Relaxed point defects in Na2ZrO3 (C2/m)

Each is one defect in a periodic cell, named by the atoms that it adds and removes. Nearby atoms may have rearranged, and its site needn't be the most stable one. Unless it was free, the lattice is the bulk crystal's, which may come from another functional.

One O vacancy (Na24O35Zr12, charge +2), loosely relaxed in r2SCAN:
71
Lattice="0 -9.7201 0 -8.4395 -4.8601 0.032 3.7946 0 -10.9031" pbc="T T T"
Na -1.862 -9.776 -10.852
Zr 1.037 -1.581 -10.852
Zr -4.629 -8.016 -10.825
Na 0.987 -4.857 -10.84
O -0.775 -11.571 -9.777
O -3.957 -9.741 -9.734
O 1.752 -9.717 -9.723
O -0.786 -7.922 -9.725
O 2.074 -6.695 -9.716
O -3.614 -6.612 -9.721
O -1.143 -4.834 -9.707
O 2.029 -3.06 -9.747
Na -2.774 -11.132 -8.065
Na -5.587 -9.732 -8.097
Na 0.044 -9.726 -8.121
Na -2.789 -8.172 -8.117
Na -5.603 -6.392 -8.097
Na 0.024 -6.404 -8.107
Na 0.007 -3.315 -8.127
Na 2.624 -8.227 -8.023
Na -2.663 -5.024 -8.016
O -4.785 -11.529 -6.609
O -1.654 -9.709 -6.604
O -4.766 -7.933 -6.592
O 0.852 -7.928 -6.575
O -1.946 -6.666 -6.58
O -4.465 -4.864 -6.626
O 1.156 -4.865 -6.602
O -1.968 -3.053 -6.64
O 0.858 -1.787 -6.605
Zr -3.727 -12.96 -5.465
Zr 1.902 -3.228 -5.477
Zr -6.546 -11.342 -5.385
Na -3.734 -9.716 -5.44
Zr -0.907 -8.097 -5.421
Zr -3.737 -6.501 -5.43
Na -6.544 -4.862 -5.385
Na -0.913 -4.858 -5.432
Zr -0.916 -1.624 -5.44
O -5.48 -12.774 -4.259
O -2.688 -11.515 -4.305
O -0.18 -9.729 -4.269
O -2.697 -7.932 -4.28
O -5.5 -6.656 -4.273
O 0.13 -6.648 -4.257
O -2.994 -4.864 -4.297
O 0.125 -3.061 -4.303
O -5.802 -9.715 -4.242
Na -4.513 -11.215 -2.837
Na -1.881 -9.7 -2.753
Na -1.911 -6.389 -2.782
Na -4.703 -4.914 -2.801
Na 0.879 -4.725 -2.832
Na -1.872 -3.304 -2.75
Na -4.666 -8.181 -2.738
Na 0.947 -8.184 -2.72
Na -7.468 -6.402 -2.734
O -0.799 -4.81 -1.225
O -3.769 -3.085 -1.216
O -3.551 -9.724 -1.13
O -6.67 -7.939 -1.101
O -1.065 -7.91 -1.145
O -3.844 -6.638 -1.106
O -6.337 -4.876 -1.147
O -1.033 -1.785 -1.134
O -6.801 -11.743 -0.753
Na 0 -9.72 -0.153
Zr -0.194 -6.31 -0.126
Zr -5.369 -3.312 -0.122
Zr -2.839 -8.105 0.007
Zr -5.624 -6.526 0.011

One O vacancy (Na24O35Zr12, charge +1, atomic moments summing to 0.3 μB), loosely relaxed in r2SCAN:
71
Lattice="0 -9.7201 0 -8.4395 -4.8601 0.032 3.7946 0 -10.9031" pbc="T T T"
Na -1.844 -9.742 -10.873
Na 0.987 -4.854 -10.866
Zr 1.009 -1.598 -10.865
Zr -4.632 -8.05 -10.841
O -0.789 -11.536 -9.756
O -3.924 -9.729 -9.724
O 1.723 -9.721 -9.719
O -0.783 -7.916 -9.732
O 2.052 -6.666 -9.742
O -3.605 -6.642 -9.715
O -1.116 -4.839 -9.724
O 2.027 -3.059 -9.746
Na -2.784 -11.219 -8.118
Na -5.585 -9.733 -8.122
Na 0.028 -9.732 -8.144
Na -2.785 -8.184 -8.134
Na 2.705 -8.2 -8.083
Na -5.596 -6.395 -8.113
Na 0.028 -6.398 -8.132
Na -2.717 -4.966 -8.073
Na 0.007 -3.316 -8.145
O -4.78 -11.523 -6.581
O -1.658 -9.722 -6.603
O -4.77 -7.933 -6.58
O 0.855 -7.929 -6.59
O -1.957 -6.661 -6.584
O -4.47 -4.866 -6.597
O 1.159 -4.864 -6.608
O -1.961 -3.066 -6.599
O 0.851 -1.795 -6.598
Zr 1.898 -3.231 -5.464
Zr -3.729 -12.96 -5.443
Zr -6.547 -11.346 -5.398
Na -3.732 -9.723 -5.434
Zr -0.913 -8.098 -5.436
Zr -3.737 -6.498 -5.423
Na -6.546 -4.866 -5.405
Na -0.915 -4.862 -5.433
Zr -0.922 -1.63 -5.434
O -5.494 -12.784 -4.263
O -2.692 -11.52 -4.283
O -0.181 -9.727 -4.275
O -2.691 -7.932 -4.28
O -5.503 -6.659 -4.267
O 0.123 -6.655 -4.28
O -2.993 -4.866 -4.274
O 0.125 -3.067 -4.292
O -5.805 -9.719 -4.249
Na -4.585 -11.23 -2.778
Na -1.888 -6.398 -2.755
Na -4.701 -4.898 -2.76
Na 0.916 -4.784 -2.779
Na -1.866 -9.706 -2.728
Na -4.675 -8.184 -2.715
Na 0.948 -8.185 -2.733
Na -1.873 -3.316 -2.722
Na 0.953 -1.54 -2.742
O -0.756 -4.847 -1.183
O -3.828 -3.071 -1.168
O -3.541 -9.717 -1.141
O -6.671 -7.921 -1.113
O -1.041 -7.918 -1.147
O -3.85 -6.649 -1.123
O -6.357 -4.859 -1.144
O -1.037 -1.786 -1.133
O -6.712 -11.587 -1.025
Na -0.002 -9.72 -0.05
Zr -0.078 -6.403 -0.08
Zr -5.509 -3.255 -0.07
Zr -2.821 -8.093 0.012
Zr -5.624 -6.499 0.019

One Zr vacancy (Na24O36Zr11, charge -4), loosely relaxed in r2SCAN:
71
Lattice="0 -9.7201 0 -8.4395 -4.8601 0.032 3.7946 0 -10.9031" pbc="T T T"
Zr -1.957 -12.888 -10.877
Na -1.891 -9.767 -10.875
Zr -4.642 -8.268 -10.869
Zr -1.835 -6.496 -10.829
O -0.784 -11.51 -9.705
O 1.737 -9.733 -9.71
O -0.88 -7.976 -9.731
O -3.595 -6.573 -9.724
O -1.011 -4.929 -9.714
O 2.015 -3.087 -9.722
O -3.422 -13.012 -9.567
O 1.746 -6.701 -9.585
O -3.813 -9.483 -9.544
Na -5.397 -12.969 -8.398
Na -2.855 -11.212 -8.359
Na 2.779 -5.027 -8.398
Na -0.015 -9.688 -8.284
Na -5.523 -6.399 -8.256
Na 0.079 -3.35 -8.276
Na -2.751 -8.108 -8.195
Na 0.014 -6.453 -8.211
Na -2.733 -4.905 -8.197
O -4.779 -11.509 -6.593
O -1.641 -9.69 -6.595
O -4.453 -4.864 -6.589
O 1.161 -4.855 -6.597
O -1.939 -3.069 -6.584
O 0.864 -1.783 -6.608
O -4.769 -7.885 -6.543
O 0.836 -7.922 -6.549
O -1.947 -6.634 -6.539
Zr -3.725 -12.949 -5.476
Zr -0.911 -11.337 -5.483
Na -3.737 -9.708 -5.488
Zr 1.894 -6.493 -5.452
Na -6.54 -14.568 -5.419
Zr -6.54 -8.087 -5.421
Zr -0.908 -8.085 -5.398
Zr -3.735 -6.473 -5.391
Na -0.905 -4.847 -5.385
O -5.474 -12.779 -4.327
O -2.696 -11.493 -4.332
O -5.803 -9.716 -4.276
O -0.191 -9.727 -4.285
O -2.701 -7.927 -4.29
O -5.508 -6.645 -4.263
O 0.133 -6.646 -4.273
O -3 -4.833 -4.274
O 0.128 -3.025 -4.329
Na -4.65 -11.311 -2.66
Na -1.906 -9.762 -2.674
Na -1.889 -3.248 -2.679
Na -4.717 -8.21 -2.598
Na -4.626 -4.83 -2.587
Na 0.879 -1.54 -2.614
Na -7.421 -9.889 -2.473
Na 0.762 -8.112 -2.48
Na -1.787 -6.351 -2.507
O -6.383 -11.564 -1.287
O -1.215 -8.151 -1.305
O -0.828 -4.621 -1.327
O -3.627 -9.786 -1.155
O -3.857 -6.65 -1.166
O -6.378 -4.873 -1.163
O -6.655 -7.948 -1.15
O -3.76 -3.116 -1.143
O -1.048 -1.713 -1.147
Na -8.437 -14.519 0.032
Zr -2.678 -8.023 0.007
Na -2.749 -4.907 0.003
Zr -2.81 -1.637 -0.041

One Zr vacancy (Na24O36Zr11, charge -3, atomic moments summing to 0.8 μB), loosely relaxed in r2SCAN:
71
Lattice="0 -9.7201 0 -8.4395 -4.8601 0.032 3.7946 0 -10.9031" pbc="T T T"
Na -4.641 -14.524 -10.868
Zr -1.923 -12.902 -10.879
Na -1.89 -9.769 -10.874
Zr 1.069 -8.043 -10.885
Zr -1.84 -6.495 -10.846
O -0.779 -11.513 -9.715
O 1.73 -9.732 -9.718
O -0.861 -7.97 -9.73
O -3.6 -6.593 -9.725
O -1.025 -4.917 -9.718
O 2.018 -3.087 -9.732
O -3.431 -13.006 -9.577
O -3.815 -9.498 -9.554
O 1.753 -6.697 -9.59
Na -5.418 -12.986 -8.357
Na 2.789 -5.01 -8.355
Na -2.836 -11.221 -8.323
Na 0 -9.696 -8.253
Na 0.078 -3.343 -8.256
Na -2.759 -8.12 -8.171
Na -5.539 -6.404 -8.231
Na 0.002 -6.434 -8.185
Na -2.732 -4.906 -8.175
O -4.778 -11.51 -6.597
O -1.643 -9.692 -6.598
O 0.834 -7.917 -6.554
O -4.452 -4.864 -6.59
O 1.163 -4.852 -6.602
O -1.94 -3.063 -6.593
O 0.864 -1.784 -6.61
O -4.767 -7.889 -6.548
O -1.95 -6.635 -6.545
Zr -3.722 -12.945 -5.474
Zr -0.912 -11.337 -5.481
Na -3.736 -9.707 -5.481
Zr 1.897 -6.488 -5.452
Na -6.539 -14.567 -5.42
Zr -6.536 -8.086 -5.42
Zr -0.914 -8.086 -5.4
Zr -3.736 -6.477 -5.392
Na -0.906 -4.846 -5.391
O -5.473 -12.776 -4.32
O -2.693 -11.493 -4.325
O -5.804 -9.713 -4.27
O -0.189 -9.725 -4.281
O -2.699 -7.921 -4.279
O -5.507 -6.644 -4.259
O 0.134 -6.65 -4.274
O -3 -4.833 -4.274
O 0.13 -3.027 -4.327
Na -4.643 -11.295 -2.682
Na -1.906 -9.764 -2.701
Na -1.882 -3.259 -2.703
Na -4.718 -8.201 -2.617
Na -4.64 -4.832 -2.617
Na 0.896 -1.545 -2.638
Na -7.429 -9.876 -2.513
Na 0.787 -8.124 -2.52
Na -1.811 -6.354 -2.549
O -6.39 -11.559 -1.282
O -1.204 -8.14 -1.291
O -0.826 -4.634 -1.321
O -3.609 -9.77 -1.155
O -3.86 -6.654 -1.153
O -6.373 -4.872 -1.155
O -6.656 -7.946 -1.14
O -3.777 -3.109 -1.142
O -1.043 -1.729 -1.148
Zr -8.437 -8.239 0.028
Na -2.751 -4.905 0
Zr -2.807 -1.642 -0.025

One interstitial O atom (Na24O37Zr12, charge -2), loosely relaxed in r2SCAN:
73
Lattice="0 -9.7201 0 -8.4395 -4.8601 0.032 3.7946 0 -10.9031" pbc="T T T"
Zr -1.832 -6.482 -10.52
O -0.668 -8.228 -9.907
O -3.931 -6.585 -9.88
O -0.856 -4.602 -9.911
O -0.782 -11.451 -9.775
O 1.772 -9.749 -9.773
O 2.056 -6.681 -9.765
O 1.973 -3.091 -9.786
O -3.579 -12.745 -9.741
O -3.936 -9.719 -9.721
O -1.808 -6.457 -8.649
Na 0.082 -3.311 -8.263
Na -5.547 -13.072 -8.214
Na -2.74 -11.222 -8.215
Na -0.006 -9.691 -8.247
Na -5.548 -6.401 -8.22
Na 0.251 -6.448 -8.206
Na 2.808 -4.863 -8.25
Na -2.909 -8.18 -8.065
Na -2.768 -4.647 -8.14
O -4.787 -11.533 -6.576
O -1.666 -9.714 -6.569
O 0.842 -7.948 -6.552
O 1.18 -4.872 -6.612
O -1.979 -3.056 -6.58
O 0.843 -1.812 -6.593
O -4.771 -7.917 -6.538
O -4.471 -4.869 -6.541
O -1.969 -6.631 -6.217
Zr -3.753 -12.959 -5.408
Na -3.747 -9.733 -5.394
Zr -0.935 -8.106 -5.362
Zr 1.884 -6.508 -5.439
Na -0.914 -4.858 -5.439
Zr 1.891 -3.238 -5.44
Zr -0.921 -1.636 -5.434
Na 1.886 -0.017 -5.443
Zr -3.748 -6.502 -5.32
O -5.512 -12.785 -4.266
O -2.696 -11.518 -4.293
O -5.821 -9.729 -4.258
O 0.111 -3.092 -4.305
O -0.163 -9.768 -4.245
O -2.743 -8.01 -4.171
O -5.562 -6.675 -4.21
O 0.15 -6.674 -4.249
O -3.043 -4.842 -4.196
Na -7.483 -13.062 -2.657
Na -4.682 -11.21 -2.718
Na -1.847 -9.764 -2.719
Na -7.493 -9.743 -2.684
Na -1.875 -6.404 -2.678
Na -1.926 -3.341 -2.717
Na -4.749 -8.153 -2.586
Na -7.453 -6.415 -2.612
Na -4.677 -4.93 -2.572
O -3.859 -2.998 -1.25
O -1.088 -1.832 -1.253
O -6.683 -11.448 -1.195
O -3.508 -9.74 -1.247
O -0.968 -7.934 -1.215
O -0.774 -4.903 -1.233
O -6.663 -7.969 -1.085
O -3.814 -6.628 -1.101
O -6.402 -4.833 -1.101
Zr -5.6 -12.949 -0.058
Na -0.015 -9.696 -0.086
Zr -2.814 -8.104 -0.073
Na -2.773 -4.853 -0.084
Zr 0.004 -3.218 -0.075
Zr -2.811 -11.343 -0.019
Na -5.637 -9.741 -0.044
Zr 0.009 -6.483 -0.046

One interstitial O atom (Na24O37Zr12, charge -1, atomic moments summing to 0.9 μB), loosely relaxed in r2SCAN:
73
Lattice="0 -9.7201 0 -8.4395 -4.8601 0.032 3.7946 0 -10.9031" pbc="T T T"
Zr -1.799 -6.415 -10.647
O -0.82 -4.621 -10.005
O -3.571 -12.742 -9.771
O -0.793 -11.471 -9.781
O -0.746 -8.101 -9.798
O 2.053 -6.685 -9.759
O -3.762 -6.644 -9.766
O 2.007 -3.08 -9.777
O -3.92 -9.722 -9.731
O 1.748 -9.742 -9.747
O -1.568 -5.945 -8.644
Na -2.757 -11.195 -8.199
Na 0.008 -9.759 -8.207
Na 2.816 -8.215 -8.185
Na -2.698 -8.025 -8.159
Na 0.386 -6.522 -8.178
Na -5.569 -6.436 -8.172
Na 0.022 -3.398 -8.244
Na -5.558 -9.669 -8.146
Na -2.992 -4.522 -8.148
O -4.808 -11.564 -6.558
O -1.661 -9.749 -6.585
O 1.184 -4.905 -6.607
O -2.017 -3.066 -6.586
O 0.82 -1.849 -6.597
O 0.844 -7.988 -6.537
O -4.8 -7.945 -6.546
O -4.514 -4.888 -6.53
O -2.036 -6.772 -6.378
Na -0.951 -4.92 -5.564
Na -3.751 -9.747 -5.429
Zr -0.947 -8.146 -5.369
Zr 1.872 -6.524 -5.412
Zr -3.762 -3.26 -5.382
Zr 1.87 -3.269 -5.438
Zr -0.945 -1.669 -5.436
Na 1.867 -0.044 -5.429
Zr -3.769 -6.536 -5.349
O -2.714 -11.536 -4.274
O 0.102 -6.682 -4.267
O 0.088 -3.123 -4.302
O -5.524 -12.808 -4.234
O -5.825 -9.751 -4.241
O -0.192 -9.79 -4.241
O -2.739 -8 -4.178
O -5.565 -6.699 -4.221
O -3.02 -4.887 -4.227
Na -4.655 -11.203 -2.741
Na -1.873 -9.755 -2.706
Na 0.917 -8.215 -2.706
Na -1.862 -6.409 -2.709
Na 0.926 -4.888 -2.735
Na -1.875 -3.34 -2.726
Na -4.738 -8.166 -2.615
Na -7.471 -6.423 -2.645
Na -4.687 -4.915 -2.631
O -6.691 -11.458 -1.205
O -3.531 -9.725 -1.19
O -1.018 -7.935 -1.179
O -0.747 -4.881 -1.209
O -3.846 -2.989 -1.247
O -1.048 -1.809 -1.197
O -6.642 -7.913 -1.076
O -3.853 -6.644 -1.083
O -6.396 -4.849 -1.103
Zr -5.611 -12.886 -0.103
Na -2.732 -4.852 -0.105
Na -5.633 -9.708 -0.024
Na -0.004 -9.718 -0.042
Zr -8.407 -8.077 -0.016
Zr -2.829 -8.116 -0.036
Zr -0.012 -6.481 -0.027
Zr -2.8 -1.64 0

One interstitial Na atom (Na25O36Zr12, charge +1), loosely relaxed in r2SCAN:
73
Lattice="0 -9.7201 0 -8.4395 -4.8601 0.032 3.7946 0 -10.9031" pbc="T T T"
Na -1.827 -9.719 -10.88
O 2.018 -6.641 -9.75
O 2.019 -3.076 -9.753
O -3.601 -12.788 -9.748
O -0.777 -11.516 -9.733
O -3.91 -9.721 -9.714
O 1.777 -9.719 -9.715
O -0.776 -7.923 -9.733
O -3.603 -6.649 -9.749
O -1.087 -4.859 -9.712
Na -4.521 -4.858 -8.936
Na -2.789 -11.259 -8.154
Na -0.004 -9.721 -8.189
Na -2.787 -8.18 -8.158
Na 0.045 -6.404 -8.165
Na 0.049 -3.315 -8.168
Na -5.58 -9.721 -8.129
Na 2.581 -7.968 -8.045
Na 2.584 -1.753 -8.044
Na -2.367 -4.861 -7.875
O -4.44 -4.858 -6.67
O -4.788 -11.5 -6.559
O -1.649 -9.717 -6.593
O -4.786 -7.941 -6.56
O 0.848 -7.912 -6.583
O -1.944 -6.659 -6.572
O 1.152 -4.859 -6.593
O -1.945 -3.064 -6.574
O 0.847 -1.809 -6.579
Zr -3.736 -12.942 -5.433
Na -3.737 -9.72 -5.439
Na 1.895 -9.719 -5.448
Zr -6.553 -8.11 -5.375
Zr -0.914 -8.096 -5.429
Zr -3.741 -6.497 -5.433
Zr 1.88 -6.473 -5.406
Zr -0.924 -1.623 -5.431
Na -0.906 -4.86 -5.348
O -5.502 -12.791 -4.272
O -2.706 -11.517 -4.289
O -0.182 -9.722 -4.265
O -2.702 -7.923 -4.292
O 0.12 -6.653 -4.27
O -5.506 -6.648 -4.273
O -3.014 -4.86 -4.291
O 0.123 -3.063 -4.275
O -5.808 -9.721 -4.226
Na -1.934 -9.721 -2.778
Na -7.44 -13.021 -2.737
Na -4.676 -11.259 -2.697
Na -7.481 -9.719 -2.663
Na -4.674 -8.179 -2.702
Na -7.442 -6.42 -2.734
Na -1.87 -6.393 -2.72
Na -4.665 -4.861 -2.711
Na -1.869 -3.326 -2.722
O -1.055 -7.895 -1.177
O -6.329 -4.859 -1.162
O -0.735 -4.859 -1.167
O -1.056 -1.825 -1.175
O -6.664 -11.519 -1.123
O -3.535 -9.716 -1.138
O -6.661 -7.919 -1.123
O -3.849 -6.66 -1.138
O -3.848 -3.06 -1.138
Na -0.006 -9.72 -0.469
Zr -5.61 -12.95 0.017
Zr -2.805 -8.08 -0.001
Zr -5.61 -6.488 0.018
Zr -0.004 -6.478 -0.01
Na -2.81 -4.86 0.007
Zr 0.001 -3.243 -0.011
Zr -2.81 -1.635 -0.003

One interstitial Zr atom (Na24O36Zr13, charge +4), loosely relaxed in r2SCAN:
73
Lattice="0 -9.7201 0 -8.4395 -4.8601 0.032 3.7946 0 -10.9031" pbc="T T T"
Na -1.803 -9.72 -10.833
Na 0.997 -4.859 -10.844
O -3.624 -12.848 -9.665
O -0.74 -11.531 -9.73
O -3.904 -9.721 -9.705
O -0.735 -7.906 -9.736
O 2.046 -6.656 -9.734
O -3.629 -6.591 -9.664
O -1.164 -4.861 -9.674
O 2.046 -3.065 -9.736
O 1.997 -9.723 -9.64
Zr -4.471 -4.859 -9.184
Na -2.778 -11.239 -8.112
Na -5.577 -9.72 -8.101
Na -0.001 -9.723 -8.128
Na -2.778 -8.201 -8.116
Na 0.044 -6.431 -8.126
Na 0.047 -3.29 -8.129
Na 2.466 -7.87 -7.948
Na 2.466 -1.85 -7.95
Na -2.118 -4.859 -7.661
O -4.449 -4.86 -7.214
O -4.806 -11.477 -6.554
O -4.804 -7.962 -6.557
O 1.119 -4.859 -6.576
O -1.634 -9.719 -6.529
O 0.821 -7.93 -6.519
O -1.944 -6.712 -6.525
O -1.943 -3.008 -6.526
O 0.819 -1.788 -6.519
Na -3.759 -9.719 -5.477
Zr -3.72 -12.834 -5.414
Na 1.864 -9.719 -5.382
Zr -0.899 -8.11 -5.377
Zr -3.727 -6.604 -5.417
Zr 1.862 -6.45 -5.381
Zr 1.867 -3.268 -5.384
Zr -0.902 -1.609 -5.377
Na -0.921 -4.86 -5.268
O -3.116 -4.86 -4.45
O -5.507 -12.794 -4.284
O -2.765 -11.509 -4.252
O -2.766 -7.927 -4.254
O -5.509 -6.644 -4.281
O -5.815 -9.719 -4.199
O 0.111 -6.636 -4.233
O 0.114 -3.083 -4.234
O -0.217 -9.72 -4.12
Na -2.191 -9.719 -2.917
Na -7.302 -12.911 -2.787
Na -7.299 -6.528 -2.784
Na -4.674 -4.859 -2.766
Na -4.705 -11.263 -2.694
Na -7.498 -9.721 -2.667
Na -4.702 -8.174 -2.698
Na -1.859 -6.395 -2.729
Na -1.855 -3.325 -2.733
Na -0.094 -9.722 -1.473
O -1.056 -7.84 -1.155
O -1.061 -1.882 -1.153
O -3.827 -6.635 -1.126
O -6.334 -4.858 -1.126
O -0.743 -4.859 -1.148
O -3.826 -3.085 -1.128
O -6.657 -11.54 -1.049
O -3.474 -9.718 -1.05
O -6.655 -7.9 -1.05
Zr -2.794 -8.033 -0.017
Zr -5.557 -6.49 0.004
Zr -0.013 -6.432 -0.019
Zr -0.008 -3.287 -0.019
Zr -5.549 -3.229 0.003
Zr -2.802 -1.687 -0.017

One interstitial Zr atom (Na24O36Zr13, charge +3, atomic moments summing to 0.7 μB), loosely relaxed in r2SCAN:
73
Lattice="0 -9.7201 0 -8.4395 -4.8601 0.032 3.7946 0 -10.9031" pbc="T T T"
Na -1.831 -9.719 -10.85
Zr -1.823 -6.477 -10.868
Na 0.958 -4.861 -10.852
Zr -1.818 -3.24 -10.868
O -0.771 -11.517 -9.717
O -3.922 -9.72 -9.706
O 1.984 -9.725 -9.722
O -0.766 -7.918 -9.724
O 2.003 -6.647 -9.732
O -1.128 -4.86 -9.662
O 2.002 -3.077 -9.734
O -3.652 -12.735 -9.611
O -3.657 -6.7 -9.614
Zr -4.397 -4.857 -9.191
Na -2.761 -11.212 -8.117
Na -5.581 -9.72 -8.105
Na 0.003 -9.722 -8.142
Na -2.763 -8.227 -8.119
Na 0.066 -6.435 -8.148
Na 0.065 -3.286 -8.149
Na 2.497 -7.91 -7.973
Na 2.497 -1.81 -7.975
Na -2.068 -4.86 -7.656
O -4.325 -4.857 -7.061
O -4.798 -11.478 -6.561
O -4.796 -7.96 -6.565
O 1.129 -4.859 -6.576
O -1.619 -9.719 -6.527
O 0.84 -7.933 -6.529
O -1.914 -6.713 -6.535
O -1.911 -3.008 -6.536
O 0.838 -1.786 -6.527
Zr -3.713 -12.88 -5.458
Na -3.747 -9.719 -5.472
Zr -3.719 -6.559 -5.457
Zr -6.562 -11.316 -5.359
Zr -6.555 -8.123 -5.362
Zr -0.891 -8.105 -5.375
Na -6.556 -4.86 -5.372
Zr -0.897 -1.614 -5.375
Na -0.898 -4.859 -5.254
O -3.077 -4.861 -4.408
O -5.492 -12.802 -4.299
O -2.752 -11.522 -4.279
O -2.751 -7.916 -4.28
O -5.495 -6.637 -4.296
O -5.807 -9.72 -4.204
O 0.129 -6.641 -4.235
O 0.133 -3.077 -4.237
O -0.21 -9.72 -4.125
Na -2.186 -9.719 -2.916
Na -7.292 -12.929 -2.787
Na -7.291 -6.511 -2.784
Na -4.657 -4.859 -2.752
Na -4.7 -11.275 -2.691
Na -7.494 -9.72 -2.652
Na -4.7 -8.165 -2.694
Na -1.88 -6.391 -2.723
Na -1.878 -3.329 -2.727
Na -0.099 -9.722 -1.401
O -1.09 -7.839 -1.159
O -6.32 -4.859 -1.18
O -0.763 -4.859 -1.151
O -1.094 -1.883 -1.157
O -6.689 -11.545 -1.059
O -3.531 -9.72 -1.085
O -6.685 -7.896 -1.058
O -3.872 -6.643 -1.112
O -3.872 -3.078 -1.112
Zr -2.822 -8.051 -0.01
Zr -0.043 -6.44 -0.004
Zr -0.04 -3.279 -0.004
Zr -2.827 -1.671 -0.007

O in place of one Na atom (Na23O37Zr12, charge +1), loosely relaxed in r2SCAN:
72
Lattice="0 -9.7201 0 -8.4395 -4.8601 0.032 3.7946 0 -10.9031" pbc="T T T"
Na -1.771 -9.734 -10.867
Zr 0.986 -8.221 -10.879
Zr -1.79 -6.501 -10.877
Na -4.609 -4.841 -10.795
O -3.438 -12.779 -9.814
O -0.733 -11.554 -9.777
O 1.714 -9.79 -9.768
O 2.066 -3.087 -9.756
O -3.836 -9.717 -9.71
O -0.725 -7.93 -9.706
O -3.556 -6.659 -9.727
O -1.032 -4.877 -9.738
O 2.281 -6.71 -9.28
Na -2.733 -11.271 -8.211
Na -2.752 -8.188 -8.161
Na -2.878 -4.787 -8.223
Na 2.844 -4.676 -8.178
Na 0.003 -3.33 -8.165
Na 2.84 -1.418 -8.173
O -5.584 -12.398 -8.138
Na 0.126 -9.642 -8.097
Na -0.022 -6.408 -8.107
O -5.014 -11.566 -7.021
O -1.717 -9.734 -6.585
O -4.816 -7.948 -6.569
O -4.468 -4.924 -6.554
O 1.085 -4.859 -6.612
O -2.023 -3.074 -6.619
O 0.802 -1.801 -6.595
O 0.691 -7.921 -6.51
O -2.018 -6.694 -6.542
Na 1.857 -9.703 -5.527
Na -0.981 -4.875 -5.452
Zr -0.969 -11.363 -5.448
Na -3.778 -9.721 -5.405
Zr -1.008 -8.136 -5.391
Zr -3.788 -6.54 -5.431
Zr 1.705 -6.492 -5.441
Zr -3.733 -3.354 -5.445
Zr 1.842 -3.228 -5.443
O -5.513 -12.726 -4.417
O -2.776 -11.526 -4.341
O -5.837 -9.754 -4.31
O -0.233 -9.756 -4.257
O -5.556 -6.668 -4.259
O -3.018 -4.841 -4.269
O 0.069 -3.085 -4.295
O -2.758 -7.941 -4.213
O 0.065 -6.645 -4.233
Na -4.681 -11.277 -2.763
Na -7.484 -13.086 -2.7
Na -1.89 -9.786 -2.718
Na -4.677 -8.182 -2.697
Na -4.664 -4.914 -2.709
Na 0.946 -4.85 -2.727
Na -1.866 -3.321 -2.728
Na 0.945 -1.551 -2.724
Na -1.869 -6.418 -2.649
O -6.612 -11.505 -1.184
O -3.53 -9.701 -1.15
O -6.315 -4.892 -1.163
O -3.785 -3.083 -1.208
O -0.992 -1.807 -1.158
O -6.612 -7.944 -1.128
O -3.773 -6.669 -1.076
O -0.707 -4.892 -1.11
O -1.033 -7.86 -0.995
Zr -8.254 -11.35 0.024
Zr -8.38 -8.085 0.023
Na -2.767 -4.86 -0.025
Zr -5.532 -3.277 -0.027
Zr -2.763 -1.683 0.011

O in place of one Na atom (Na23O37Zr12, charge +3), loosely relaxed in r2SCAN:
72
Lattice="0 -9.7201 0 -8.4395 -4.8601 0.032 3.7946 0 -10.9031" pbc="T T T"
Zr -1.866 -6.53 -10.865
Na 3.764 -0.045 -10.873
Na 0.988 -4.903 -10.81
O -0.833 -11.536 -9.768
O 1.669 -9.758 -9.758
O 1.977 -6.793 -9.794
O 1.965 -3.026 -9.783
O -3.626 -12.829 -9.716
O -0.844 -7.989 -9.737
O -3.638 -6.713 -9.683
O -1.121 -4.895 -9.739
O -4.137 -9.863 -9.165
Na -2.559 -11.366 -8.207
Na 0.033 -9.711 -8.166
Na 2.822 -8.251 -8.209
Na 0.134 -6.359 -8.235
Na -2.766 -4.869 -8.151
Na 0.154 -3.359 -8.214
Na 2.81 -1.581 -8.175
Na -2.743 -8.145 -8.108
O -4.968 -9.861 -8.036
O -4.775 -10.96 -7.251
O -1.662 -9.697 -6.602
O 0.854 -7.863 -6.612
O -1.959 -6.628 -6.574
O 1.103 -4.799 -6.587
O -1.967 -3.04 -6.568
O 0.855 -1.762 -6.604
O -4.757 -7.869 -6.522
O -4.403 -4.809 -6.548
Na -6.506 -14.521 -5.452
Zr -0.927 -8.103 -5.464
Na -0.905 -4.832 -5.461
Zr 1.859 -3.205 -5.458
Zr -0.88 -11.313 -5.439
Na -3.725 -9.689 -5.392
Zr -3.696 -6.49 -5.428
Zr 1.733 -6.375 -5.434
Zr -3.565 -3.344 -5.31
O -5.4 -12.591 -4.567
O -2.668 -11.49 -4.28
O -5.812 -9.688 -4.287
O -0.161 -9.684 -4.3
O -2.664 -7.899 -4.282
O -5.48 -6.623 -4.289
O 0.126 -6.613 -4.281
O 0.131 -3.035 -4.283
O -2.933 -4.849 -4.188
Na -4.676 -11.262 -2.762
Na -1.868 -9.735 -2.723
Na -4.687 -8.208 -2.741
Na 0.888 -8.217 -2.72
Na -7.481 -6.399 -2.686
Na -1.863 -6.416 -2.704
Na -1.822 -3.3 -2.696
Na -7.469 -9.707 -2.62
Na -4.628 -4.962 -2.612
O -3.59 -9.758 -1.198
O -1.056 -7.995 -1.188
O -3.888 -3.104 -1.167
O -1.037 -1.802 -1.155
O -6.72 -11.541 -1.102
O -6.726 -7.98 -1.066
O -3.899 -6.689 -1.136
O -6.395 -4.906 -1.148
O -0.664 -4.902 -0.981
Na -5.638 -9.764 -0.07
Zr -2.895 -11.364 -0.001
Zr -2.911 -8.156 0.003
Zr -0.098 -6.683 -0.04
Zr -5.65 -3.287 -0.008
Zr -0.112 -3.134 -0.007
